Relaxed structures from a DFT study of interstitial H at the metastable form of the coincidence interface of Al3Sc(111) with N-terminated wurtzite AlN(000-1)

They can include metastable forms and reference structures, such as a clean host or a free molecule. Learned potentials proposed many of the starting structures, and made any amorphous part.

A periodic cell (Al133HN52Sc27), relaxed in r2SCAN with the first 42 atoms held:
213
Lattice="11.5584 0 0 -5.7792 10.0099 0 0.3894 -1.8111 26.6901" pbc="T T T"
Al 9.42 2.101 21.526
N 1.853 -0.724 21.648
N 4.977 0.054 21.647
N 8.051 0.807 21.589
N -0.331 1.564 21.59
N 5.889 3.166 21.634
N -2.583 3.933 21.593
N 0.543 4.616 21.643
N 3.635 5.432 21.63
N -1.694 6.969 21.648
N 4.478 8.525 21.636
N 2.796 2.352 21.708
N 6.724 6.248 21.71
N 1.389 7.705 21.703
Al 0.049 -0.235 22.244
Al 3.196 0.533 22.243
Al 6.301 1.373 22.24
Al -1.216 5.163 22.246
Al 1.875 5.885 22.248
Al 4.902 6.737 22.244
Al -3.457 7.501 22.243
Al -0.384 8.271 22.239
Al 8.496 -0.977 22.255
Al 0.986 2.839 22.268
Al 4.128 3.683 22.251
Al 7.207 4.435 22.262
Al 2.168 -0.406 24.785
Al 5.074 -0.422 24.788
Al 5.026 4.549 24.825
Al 2.16 4.64 24.823
Al -2.169 7.077 24.792
Al 3.672 7.075 24.819
Al 8.001 -0.41 24.886
Al 10.89 -0.394 24.856
Al 6.504 2.029 24.861
Al 0.692 2.117 24.888
Sc 3.564 2.085 24.885
Al 7.94 4.536 24.891
Al -0.761 4.61 24.861
Sc 6.538 7.043 24.883
Sc 0.753 7.132 24.888
Sc 9.395 2.08 24.975
Al 3.233 2.22 0.534
Al 4.671 4.715 0.52
Al 1.771 4.753 0.539
Al 0.326 7.239 0.52
Al 6.104 7.209 0.536
Al -3.991 9.743 0.532
Al -1.118 9.734 0.532
Al 1.81 9.732 0.535
Al 4.688 9.741 0.516
Sc 6.125 2.193 0.569
Al 9.028 2.218 0.571
Sc 0.364 2.252 0.576
Al 7.545 4.715 0.573
Al -1.112 4.752 0.576
Sc -2.584 7.242 0.577
Sc 3.229 7.233 0.576
Sc 9.018 0.55 2.907
Al 0.345 0.566 2.918
Sc 3.226 0.558 2.908
Al 6.12 0.552 2.91
Al -1.102 3.07 2.936
Al 1.787 3.071 2.914
Al 4.67 3.058 2.911
Al 7.569 3.061 2.928
Al -2.557 5.569 2.941
Sc 0.34 5.578 2.917
Al 3.224 5.569 2.922
Sc 6.105 5.562 2.915
Al -4.002 8.065 2.917
Al -1.114 8.069 2.92
Al 1.788 8.066 2.922
Al 4.673 8.06 2.921
Al 1.778 1.397 5.274
Al 4.674 1.393 5.265
Al 7.573 1.386 5.261
Al 10.453 1.388 5.284
Al 0.345 3.917 5.292
Sc 3.228 3.902 5.279
Al 6.114 3.917 5.278
Sc 9.006 3.904 5.325
Al -1.104 6.401 5.308
Al 1.781 6.401 5.309
Al 4.67 6.401 5.303
Al 7.55 6.402 5.306
Al -2.561 8.886 5.28
Sc 0.337 8.895 5.271
Al 3.231 8.892 5.285
Sc 6.116 8.897 5.27
Al 4.616 -0.269 7.632
Al 7.544 -0.274 7.624
Al 10.464 -0.251 7.644
Al 1.811 -0.232 7.64
Al 3.259 2.186 7.642
Sc 6.173 2.241 7.557
Sc 0.344 2.276 7.632
Al 9.024 2.24 7.67
Al -1.097 4.747 7.708
Al 1.813 4.732 7.685
Al 4.688 4.728 7.666
Al 7.557 4.754 7.711
Sc -2.579 7.215 7.694
Al 0.313 7.243 7.686
Sc 3.224 7.246 7.703
Al 6.119 7.269 7.696
Al 5.949 0.406 9.808
Al 0.44 0.666 9.888
Al 4.709 2.866 9.866
Sc 8.941 0.576 10.021
Al 2.008 2.98 10.008
Al -4.022 8.351 10.04
Al -1.099 3.075 10.066
Al 7.638 3.075 10.071
Sc 0.372 5.511 10.107
Al -2.548 5.563 10.136
Al 3.263 5.557 10.062
Sc 6.125 5.619 10.148
Al -1.264 8.107 10.088
Al 1.659 8.092 10.089
Al 4.646 8.169 10.056
Sc 3.285 0.504 11.931
Sc 0.032 -0.521 12.308
Sc 6.36 1.51 12.269
Al 0.716 2.73 12.332
Sc 3.744 3.804 12.268
Al -3.486 7.245 12.332
H 4.462 1.978 12.439
Al 9.367 2.211 12.435
Al 7.495 4.449 12.439
Al -1.272 4.925 12.427
Al 1.87 6.251 12.43
Al 4.675 6.68 12.436
Al -0.064 8.47 12.4
Al 2.812 8.985 12.46
N 3.18 0.524 14.2
N 0.956 2.861 14.276
N -1.233 5.162 14.346
N -3.47 7.441 14.255
N -0.355 8.238 14.298
N 8.522 -0.962 14.416
N 0.079 -0.239 14.382
N 6.328 1.364 14.385
N 9.423 2.079 14.384
N 4.053 3.667 14.371
N 7.201 4.409 14.357
N 1.846 5.967 14.354
N 4.953 6.718 14.372
Al 1.892 -0.742 14.809
Al 4.956 0.06 14.787
Al 2.752 2.307 14.802
Al 0.542 4.66 14.847
Al 6.731 6.199 14.85
Al -1.68 6.962 14.828
Al 8.084 0.827 14.916
Al -0.363 1.561 14.872
Al 5.832 3.152 14.878
Al -2.577 3.88 14.881
Al 3.619 5.445 14.897
Al 1.408 7.756 14.891
Al 4.512 8.505 14.905
N 1.879 -0.747 16.73
N 4.959 0.039 16.722
N 2.745 2.329 16.722
N -1.699 6.974 16.739
N 8.091 0.824 16.836
N -0.362 1.584 16.8
N 5.853 3.145 16.776
N -2.581 3.887 16.809
N 0.539 4.651 16.755
N 3.624 5.442 16.796
N 6.748 6.215 16.753
N 1.397 7.742 16.781
N 4.519 8.504 16.797
Al 8.517 -1 17.308
Al 0.098 -0.238 17.271
Al 3.193 0.547 17.283
Al 6.276 1.336 17.268
Al 9.425 2.099 17.349
Al 0.997 2.864 17.289
Al 4.065 3.631 17.284
Al 7.181 4.427 17.294
Al -1.233 5.187 17.281
Al 1.849 5.949 17.314
Al 4.971 6.713 17.314
Al -3.471 7.48 17.297
Al -0.377 8.266 17.293
N 8.501 -1.016 19.205
N 0.096 -0.244 19.178
N 3.188 0.556 19.197
N 6.267 1.337 19.177
N 1.015 2.863 19.191
N 4.079 3.633 19.195
N 7.177 4.448 19.195
N -1.227 5.201 19.182
N 1.85 5.94 19.213
N 4.968 6.718 19.214
N -3.473 7.481 19.206
N -0.369 8.265 19.203
N 9.422 2.101 19.341
Al 1.867 -0.736 19.745
Al 4.958 0.047 19.744
Al 7.998 0.749 19.679
Al -0.255 1.546 19.684
Al 5.859 3.144 19.736
Al -2.606 4.003 19.686
Al 0.54 4.647 19.75
Al 3.633 5.429 19.736
Al -1.692 6.984 19.746
Al 4.509 8.51 19.741
Al 2.783 2.352 19.774
Al 6.731 6.233 19.778
Al 1.393 7.715 19.772

A periodic cell (Al133HN52Sc27), relaxed in r2SCAN with the first 42 atoms held:
213
Lattice="11.5584 0 0 -5.7792 10.0099 0 0.3894 -1.8111 26.6901" pbc="T T T"
Al 9.42 2.101 21.526
N 1.853 -0.724 21.648
N 4.977 0.054 21.647
N 8.051 0.807 21.589
N -0.331 1.564 21.59
N 5.889 3.166 21.634
N -2.583 3.933 21.593
N 0.543 4.616 21.643
N 3.635 5.432 21.63
N -1.694 6.969 21.648
N 4.478 8.525 21.636
N 2.796 2.352 21.708
N 6.724 6.248 21.71
N 1.389 7.705 21.703
Al 0.049 -0.235 22.244
Al 3.196 0.533 22.243
Al 6.301 1.373 22.24
Al -1.216 5.163 22.246
Al 1.875 5.885 22.248
Al 4.902 6.737 22.244
Al -3.457 7.501 22.243
Al -0.384 8.271 22.239
Al 8.496 -0.977 22.255
Al 0.986 2.839 22.268
Al 4.128 3.683 22.251
Al 7.207 4.435 22.262
Al 2.168 -0.406 24.785
Al 5.074 -0.422 24.788
Al 5.026 4.549 24.825
Al 2.16 4.64 24.823
Al -2.169 7.077 24.792
Al 3.672 7.075 24.819
Al 8.001 -0.41 24.886
Al 10.89 -0.394 24.856
Al 6.504 2.029 24.861
Al 0.692 2.117 24.888
Sc 3.564 2.085 24.885
Al 7.94 4.536 24.891
Al -0.761 4.61 24.861
Sc 6.538 7.043 24.883
Sc 0.753 7.132 24.888
Sc 9.395 2.08 24.975
Al 3.238 2.218 0.537
Al 1.776 4.749 0.542
Al 4.674 4.713 0.522
Al 0.33 7.237 0.521
Al 6.108 7.207 0.539
Al -3.987 9.741 0.535
Al -1.113 9.732 0.535
Al 1.813 9.729 0.537
Al 4.691 9.738 0.517
Sc 0.369 2.249 0.578
Sc 6.129 2.191 0.572
Al 9.032 2.215 0.572
Al -1.108 4.749 0.577
Al 7.548 4.712 0.575
Sc -2.58 7.239 0.58
Sc 3.233 7.23 0.579
Al 6.128 0.547 2.914
Sc 9.025 0.545 2.91
Al 0.352 0.562 2.923
Sc 3.234 0.555 2.913
Al -1.094 3.063 2.94
Al 1.796 3.067 2.92
Al 4.677 3.053 2.919
Al 7.574 3.055 2.932
Al -2.55 5.564 2.943
Sc 0.348 5.571 2.921
Al 3.232 5.563 2.93
Sc 6.113 5.557 2.918
Al -3.995 8.06 2.92
Al -1.105 8.064 2.922
Al 1.795 8.06 2.925
Al 4.68 8.055 2.924
Al 1.785 1.391 5.282
Al 4.686 1.385 5.274
Al 7.582 1.376 5.269
Al 10.462 1.382 5.29
Al 0.355 3.908 5.299
Sc 3.237 3.889 5.296
Al 6.123 3.906 5.287
Sc 9.017 3.896 5.327
Al -1.093 6.394 5.311
Al 1.792 6.394 5.315
Al 4.68 6.391 5.309
Al 7.561 6.395 5.304
Al -2.549 8.882 5.284
Sc 0.347 8.887 5.273
Al 3.242 8.884 5.29
Sc 6.125 8.89 5.274
Al 4.626 -0.281 7.641
Al 7.566 -0.287 7.625
Al 10.476 -0.257 7.649
Al 1.82 -0.233 7.639
Sc 6.178 2.218 7.572
Sc 0.347 2.275 7.646
Al 3.266 2.174 7.678
Al 9.03 2.232 7.673
Al -1.089 4.744 7.71
Al 1.822 4.725 7.7
Al 4.703 4.711 7.682
Al 7.569 4.739 7.711
Sc -2.569 7.208 7.689
Al 0.329 7.237 7.687
Sc 3.24 7.233 7.715
Al 6.132 7.268 7.694
Al 6.008 0.361 9.812
Al 0.473 0.679 9.905
Al 4.728 2.796 9.924
Sc 8.968 0.571 10.024
Al 2.024 3.009 10.039
Al -4.009 8.354 10.034
Al -1.09 3.076 10.096
Al 7.645 3.093 10.072
Sc 0.379 5.514 10.102
Al 3.289 5.535 10.085
Al -2.538 5.564 10.142
Sc 6.152 5.657 10.117
Al -1.247 8.101 10.064
Al 1.685 8.07 10.116
Al 4.656 8.166 10.064
Sc 3.221 0.461 11.986
Sc 0.046 -0.532 12.309
Sc 6.376 1.532 12.278
Al 0.73 2.732 12.335
Sc 3.929 3.819 12.331
Al -3.439 7.24 12.324
Al 9.311 2.236 12.435
Al -1.28 4.941 12.423
Al 1.881 6.211 12.429
Al 4.712 6.669 12.434
Al -0.092 8.451 12.391
Al 7.339 4.407 12.467
Al 2.83 8.982 12.452
H 5.785 3.283 12.742
N 3.187 0.55 14.165
N 0.933 2.861 14.274
N -1.238 5.165 14.342
N -3.469 7.453 14.252
N -0.358 8.237 14.293
N 8.523 -0.968 14.405
N 0.074 -0.234 14.381
N 6.33 1.334 14.396
N 9.413 2.085 14.382
N 4.007 3.667 14.417
N 7.217 4.444 14.4
N 1.838 5.974 14.351
N 4.954 6.719 14.376
Al 1.888 -0.735 14.8
Al 4.965 0.054 14.787
Al 2.72 2.323 14.812
Al 5.833 3.151 14.816
Al 0.533 4.665 14.845
Al -1.683 6.963 14.828
Al 8.084 0.82 14.915
Al -0.38 1.564 14.874
Al -2.581 3.889 14.888
Al 3.604 5.457 14.907
Al 6.736 6.215 14.866
Al 1.404 7.759 14.889
Al 4.51 8.505 14.905
N 1.88 -0.739 16.719
N 4.949 0.039 16.718
N 2.732 2.324 16.725
N 5.849 3.145 16.748
N -1.701 6.975 16.738
N 8.09 0.823 16.835
N -0.368 1.586 16.801
N -2.579 3.889 16.815
N 0.536 4.654 16.753
N 3.62 5.45 16.8
N 6.744 6.229 16.765
N 1.394 7.746 16.779
N 4.515 8.509 16.796
Al 8.514 -0.998 17.309
Al 0.096 -0.234 17.267
Al 3.188 0.549 17.288
Al 6.272 1.343 17.253
Al 9.42 2.1 17.35
Al 0.989 2.865 17.292
Al 4.066 3.63 17.264
Al 7.173 4.426 17.278
Al -1.235 5.189 17.284
Al 1.845 5.952 17.316
Al 4.968 6.718 17.319
Al -3.472 7.486 17.299
Al -0.38 8.268 17.293
N 8.499 -1.015 19.206
N 0.096 -0.243 19.175
N 3.186 0.557 19.199
N 6.265 1.339 19.169
N 1.012 2.865 19.192
N 4.078 3.634 19.186
N 7.173 4.448 19.188
N -1.228 5.203 19.184
N 1.847 5.942 19.213
N 4.965 6.721 19.217
N -3.473 7.486 19.206
N -0.371 8.267 19.203
N 9.421 2.101 19.342
Al 1.866 -0.734 19.747
Al 4.958 0.05 19.742
Al 7.994 0.751 19.677
Al -0.257 1.547 19.685
Al 5.856 3.145 19.732
Al -2.61 4.004 19.683
Al 3.632 5.428 19.733
Al -1.693 6.986 19.747
Al 4.508 8.511 19.741
Al 2.782 2.355 19.771
Al 0.537 4.649 19.751
Al 6.73 6.233 19.774
Al 1.391 7.717 19.773

A periodic cell (Al133HN52Sc27), relaxed in r2SCAN with the first 42 atoms held:
213
Lattice="11.5584 0 0 -5.7792 10.0099 0 0.3894 -1.8111 26.6901" pbc="T T T"
Al 9.42 2.101 21.526
N 1.853 -0.724 21.648
N 4.977 0.054 21.647
N 8.051 0.807 21.589
N -0.331 1.564 21.59
N 5.889 3.166 21.634
N -2.583 3.933 21.593
N 0.543 4.616 21.643
N 3.635 5.432 21.63
N -1.694 6.969 21.648
N 4.478 8.525 21.636
N 2.796 2.352 21.708
N 6.724 6.248 21.71
N 1.389 7.705 21.703
Al 0.049 -0.235 22.244
Al 3.196 0.533 22.243
Al 6.301 1.373 22.24
Al -1.216 5.163 22.246
Al 1.875 5.885 22.248
Al 4.902 6.737 22.244
Al -3.457 7.501 22.243
Al -0.384 8.271 22.239
Al 8.496 -0.977 22.255
Al 0.986 2.839 22.268
Al 4.128 3.683 22.251
Al 7.207 4.435 22.262
Al 2.168 -0.406 24.785
Al 5.074 -0.422 24.788
Al 5.026 4.549 24.825
Al 2.16 4.64 24.823
Al -2.169 7.077 24.792
Al 3.672 7.075 24.819
Al 8.001 -0.41 24.886
Al 10.89 -0.394 24.856
Al 6.504 2.029 24.861
Al 0.692 2.117 24.888
Sc 3.564 2.085 24.885
Al 7.94 4.536 24.891
Al -0.761 4.61 24.861
Sc 6.538 7.043 24.883
Sc 0.753 7.132 24.888
Sc 9.395 2.08 24.975
Al 3.234 2.216 0.535
Al 1.772 4.747 0.54
Al 4.671 4.711 0.52
Al 0.325 7.236 0.519
Al 6.104 7.205 0.536
Al -3.991 9.739 0.533
Al -1.117 9.73 0.532
Al 1.81 9.728 0.534
Al 4.689 9.736 0.516
Sc 0.365 2.247 0.573
Sc 6.126 2.189 0.572
Al 9.028 2.214 0.57
Al -1.112 4.747 0.575
Al 7.545 4.71 0.574
Sc -2.584 7.238 0.577
Sc 3.229 7.229 0.576
Al 6.121 0.548 2.917
Sc 9.016 0.543 2.906
Al 0.345 0.557 2.913
Sc 3.231 0.551 2.909
Al -1.104 3.063 2.932
Al 1.791 3.065 2.912
Al 4.672 3.05 2.919
Al 7.567 3.053 2.933
Al -2.558 5.562 2.941
Sc 0.341 5.571 2.915
Al 3.225 5.561 2.926
Sc 6.106 5.553 2.917
Al -4.001 8.057 2.914
Al -1.113 8.062 2.919
Al 1.787 8.059 2.921
Al 4.673 8.051 2.917
Al 1.781 1.385 5.266
Al 4.68 1.383 5.283
Al 7.57 1.377 5.278
Al 10.448 1.378 5.27
Al 0.344 3.907 5.277
Sc 3.228 3.885 5.29
Al 6.113 3.902 5.294
Sc 9.006 3.894 5.325
Al -1.103 6.392 5.306
Al 1.781 6.391 5.307
Al 4.674 6.384 5.307
Al 7.549 6.391 5.304
Al -2.558 8.875 5.275
Sc 0.334 8.886 5.271
Al 3.229 8.879 5.28
Sc 6.112 8.883 5.263
Al 4.617 -0.278 7.646
Al 7.548 -0.287 7.627
Al 10.455 -0.263 7.621
Al 1.811 -0.241 7.605
Sc 6.168 2.228 7.612
Sc 0.33 2.277 7.585
Al 3.254 2.175 7.682
Al 9.023 2.235 7.675
Al -1.101 4.742 7.702
Al 1.8 4.722 7.677
Al 4.691 4.705 7.682
Al 7.555 4.746 7.712
Sc -2.576 7.208 7.689
Al 0.315 7.24 7.677
Sc 3.225 7.224 7.698
Al 6.117 7.258 7.691
Al 5.983 0.358 9.825
Al 0.447 0.639 9.788
Sc 8.971 0.566 10.029
Al 4.712 2.804 9.996
Al 1.972 2.982 10.003
Al 3.264 5.527 10.047
Al 4.646 8.145 10.046
Al -4.023 8.347 10.021
Al -1.038 3.052 10.094
Al 7.674 3.079 10.084
Sc 0.368 5.527 10.09
Al -2.538 5.562 10.126
Sc 6.135 5.611 10.141
Al -1.26 8.095 10.083
Al 1.682 8.074 10.073
Sc 3.147 0.518 11.958
Sc 0.022 -0.456 12.261
Sc 6.385 1.53 12.277
Sc 3.684 3.869 12.303
Al -3.461 7.261 12.32
Al 9.357 2.218 12.439
Al 0.787 2.685 12.37
Al 7.498 4.465 12.435
Al -1.266 4.94 12.423
Al 1.868 6.253 12.426
Al 4.678 6.669 12.425
Al -0.054 8.478 12.392
H 1.313 0.964 12.485
Al 2.788 8.99 12.457
N 3.211 0.55 14.199
N -3.471 7.461 14.244
N 0.944 2.865 14.303
N 4.058 3.655 14.348
N -1.233 5.172 14.345
N -0.356 8.25 14.292
N 8.519 -0.958 14.414
N 0.057 -0.24 14.395
N 6.322 1.375 14.369
N 9.419 2.089 14.388
N 7.202 4.421 14.353
N 1.843 5.97 14.357
N 4.952 6.724 14.363
Al 1.88 -0.719 14.792
Al 4.964 0.063 14.793
Al 2.743 2.314 14.813
Al 6.732 6.215 14.842
Al -1.682 6.975 14.823
Al 8.084 0.832 14.911
Al -0.374 1.558 14.888
Al 5.84 3.164 14.874
Al -2.575 3.89 14.88
Al 0.537 4.666 14.854
Al 3.619 5.454 14.892
Al 1.406 7.76 14.889
Al 4.51 8.51 14.906
N 1.881 -0.736 16.719
N 4.963 0.045 16.724
N 2.747 2.336 16.726
N 6.748 6.223 16.747
N -1.7 6.981 16.735
N 8.087 0.829 16.831
N -0.367 1.588 16.811
N 5.853 3.15 16.771
N -2.582 3.894 16.808
N 0.536 4.657 16.759
N 3.626 5.439 16.787
N 1.396 7.744 16.779
N 4.513 8.503 16.801
Al 8.515 -0.998 17.307
Al 0.096 -0.238 17.267
Al 3.194 0.55 17.283
Al 6.277 1.341 17.273
Al 0.994 2.868 17.291
Al 4.067 3.633 17.289
Al 7.182 4.435 17.292
Al -1.234 5.194 17.282
Al 1.849 5.951 17.312
Al 4.971 6.715 17.313
Al -3.472 7.489 17.292
Al -0.376 8.269 17.294
Al 9.42 2.104 17.351
N 8.499 -1.013 19.204
N 0.096 -0.244 19.176
N 3.188 0.558 19.196
N 6.267 1.341 19.178
N 1.016 2.865 19.192
N 4.08 3.636 19.196
N 7.176 4.451 19.193
N -1.228 5.204 19.183
N 1.852 5.942 19.211
N 4.967 6.718 19.213
N -3.474 7.485 19.202
N -0.369 8.267 19.203
N 9.42 2.103 19.341
Al 1.866 -0.734 19.745
Al 4.958 0.049 19.744
Al 7.997 0.75 19.681
Al -0.256 1.547 19.683
Al 5.86 3.147 19.738
Al -2.607 4.006 19.687
Al 0.54 4.649 19.75
Al 3.634 5.431 19.738
Al -1.693 6.987 19.747
Al 4.509 8.511 19.739
Al 2.782 2.353 19.775
Al 6.731 6.236 19.778
Al 1.393 7.717 19.772

A periodic cell (Al133HN52Sc27), relaxed in r2SCAN with the first 42 atoms held:
213
Lattice="11.5584 0 0 -5.7792 10.0099 0 0.3894 -1.8111 26.6901" pbc="T T T"
Al 9.42 2.101 21.526
N 1.853 -0.724 21.648
N 4.977 0.054 21.647
N 8.051 0.807 21.589
N -0.331 1.564 21.59
N 5.889 3.166 21.634
N -2.583 3.933 21.593
N 0.543 4.616 21.643
N 3.635 5.432 21.63
N -1.694 6.969 21.648
N 4.478 8.525 21.636
N 2.796 2.352 21.708
N 6.724 6.248 21.71
N 1.389 7.705 21.703
Al 0.049 -0.235 22.244
Al 3.196 0.533 22.243
Al 6.301 1.373 22.24
Al -1.216 5.163 22.246
Al 1.875 5.885 22.248
Al 4.902 6.737 22.244
Al -3.457 7.501 22.243
Al -0.384 8.271 22.239
Al 8.496 -0.977 22.255
Al 0.986 2.839 22.268
Al 4.128 3.683 22.251
Al 7.207 4.435 22.262
Al 2.168 -0.406 24.785
Al 5.074 -0.422 24.788
Al 5.026 4.549 24.825
Al 2.16 4.64 24.823
Al -2.169 7.077 24.792
Al 3.672 7.075 24.819
Al 8.001 -0.41 24.886
Al 10.89 -0.394 24.856
Al 6.504 2.029 24.861
Al 0.692 2.117 24.888
Sc 3.564 2.085 24.885
Al 7.94 4.536 24.891
Al -0.761 4.61 24.861
Sc 6.538 7.043 24.883
Sc 0.753 7.132 24.888
Sc 9.395 2.08 24.975
Al 3.232 2.218 0.538
Al 1.771 4.75 0.545
Al 4.669 4.713 0.525
Al 0.326 7.238 0.524
Al 6.103 7.207 0.541
Al -3.993 9.741 0.537
Al -1.119 9.732 0.536
Al 1.808 9.73 0.539
Al 4.687 9.738 0.52
Sc 0.363 2.249 0.579
Sc 6.125 2.191 0.575
Al 9.027 2.216 0.575
Al -1.113 4.749 0.58
Al 7.544 4.712 0.577
Sc -2.585 7.24 0.58
Sc 3.229 7.231 0.58
Sc 9.015 0.547 2.916
Al 0.343 0.563 2.926
Sc 3.226 0.556 2.916
Al 6.118 0.551 2.922
Al -1.104 3.065 2.941
Al 1.787 3.068 2.923
Al 4.669 3.053 2.925
Al 7.564 3.056 2.938
Al -2.559 5.565 2.946
Sc 0.339 5.573 2.927
Al 3.223 5.565 2.934
Sc 6.104 5.556 2.924
Al -4.005 8.062 2.922
Al -1.114 8.065 2.925
Al 1.786 8.062 2.929
Al 4.671 8.056 2.928
Al 1.778 1.392 5.289
Al 4.674 1.388 5.289
Al 7.565 1.383 5.285
Al 10.448 1.385 5.295
Al 0.343 3.908 5.301
Sc 3.226 3.892 5.3
Al 6.11 3.902 5.298
Sc 9.004 3.899 5.33
Al -1.106 6.395 5.313
Al 1.781 6.396 5.319
Al 4.669 6.391 5.316
Al 7.546 6.398 5.309
Al -2.562 8.883 5.284
Sc 0.334 8.887 5.281
Al 3.227 8.886 5.295
Sc 6.111 8.893 5.281
Al 4.611 -0.278 7.645
Al 7.536 -0.278 7.637
Al 1.809 -0.233 7.644
Sc 6.158 2.234 7.619
Sc 0.333 2.273 7.644
Al 10.454 -0.252 7.654
Al 3.254 2.177 7.689
Al 9.015 2.245 7.682
Al -1.106 4.744 7.715
Al 1.804 4.724 7.701
Al 4.684 4.714 7.685
Al 7.552 4.748 7.711
Sc -2.582 7.215 7.685
Al 0.309 7.243 7.697
Sc 3.222 7.239 7.716
Al 6.114 7.27 7.701
Al 5.949 0.369 9.834
Al 0.442 0.653 9.89
Sc 8.943 0.578 10.024
Al 4.702 2.808 10.006
Al 1.98 3.001 10.025
Al 3.265 5.523 10.045
Al -4.027 8.34 10.033
Al -1.099 3.082 10.097
Al 7.651 3.091 10.086
Sc 0.364 5.521 10.136
Al -2.564 5.572 10.089
Sc 6.119 5.62 10.132
Al -1.274 8.097 10.1
Al 1.657 8.089 10.107
Al 4.635 8.166 10.074
Sc 3.239 0.483 11.966
H 0.277 5.617 12.105
Sc 0.054 -0.536 12.316
Sc 6.366 1.539 12.288
Al 0.733 2.511 12.324
Sc 3.674 3.859 12.305
Al -3.421 7.239 12.318
Al 9.34 2.19 12.429
Al 7.426 4.472 12.435
Al -1.414 4.9 12.408
Al 1.993 6.334 12.4
Al 4.732 6.654 12.427
Al -0.067 8.623 12.388
Al 2.816 9.02 12.453
N 3.191 0.546 14.171
N -3.462 7.451 14.249
N 0.951 2.858 14.255
N -1.235 5.157 14.313
N 1.845 5.967 14.309
N -0.347 8.244 14.274
N 8.525 -0.957 14.412
N 0.081 -0.242 14.392
N 6.324 1.381 14.384
N 9.416 2.083 14.38
N 4.054 3.65 14.351
N 7.191 4.418 14.361
N 4.963 6.724 14.368
Al 1.896 -0.738 14.802
Al 4.965 0.064 14.776
Al 2.738 2.313 14.803
Al 0.538 4.66 14.822
Al 6.739 6.212 14.85
Al -1.671 6.964 14.808
Al 8.082 0.831 14.912
Al -0.372 1.56 14.867
Al 5.834 3.164 14.882
Al -2.583 3.882 14.873
Al 3.62 5.453 14.88
Al 1.408 7.757 14.873
Al 4.512 8.506 14.905
N 1.887 -0.74 16.721
N 4.959 0.042 16.711
N 2.744 2.331 16.715
N 0.54 4.654 16.734
N -1.693 6.974 16.723
N 8.088 0.827 16.831
N -0.364 1.587 16.794
N 5.85 3.15 16.776
N -2.581 3.892 16.801
N 3.623 5.441 16.777
N 6.751 6.222 16.752
N 1.399 7.739 16.765
N 4.518 8.505 16.796
Al 8.516 -1 17.302
Al 0.1 -0.235 17.264
Al 3.196 0.55 17.284
Al 6.275 1.339 17.266
Al 9.423 2.102 17.345
Al 0.993 2.867 17.284
Al 4.063 3.634 17.284
Al 7.182 4.432 17.293
Al -1.231 5.189 17.274
Al 1.848 5.949 17.306
Al 4.972 6.714 17.31
Al -3.465 7.484 17.291
Al -0.374 8.266 17.284
N 8.5 -1.016 19.2
N 0.098 -0.243 19.172
N 3.189 0.558 19.194
N 6.267 1.338 19.174
N 1.015 2.865 19.185
N 4.078 3.636 19.192
N 7.178 4.449 19.193
N -1.225 5.202 19.176
N 1.85 5.94 19.205
N 4.967 6.717 19.21
N -3.47 7.484 19.2
N -0.368 8.266 19.195
N 9.422 2.102 19.336
Al 1.868 -0.735 19.745
Al 4.959 0.048 19.744
Al 7.997 0.749 19.679
Al -0.256 1.547 19.683
Al 5.859 3.146 19.736
Al -2.605 4.005 19.686
Al 3.633 5.431 19.738
Al -1.69 6.985 19.746
Al 4.51 8.511 19.739
Al 2.782 2.353 19.775
Al 0.54 4.648 19.75
Al 6.732 6.235 19.777
Al 1.393 7.716 19.771
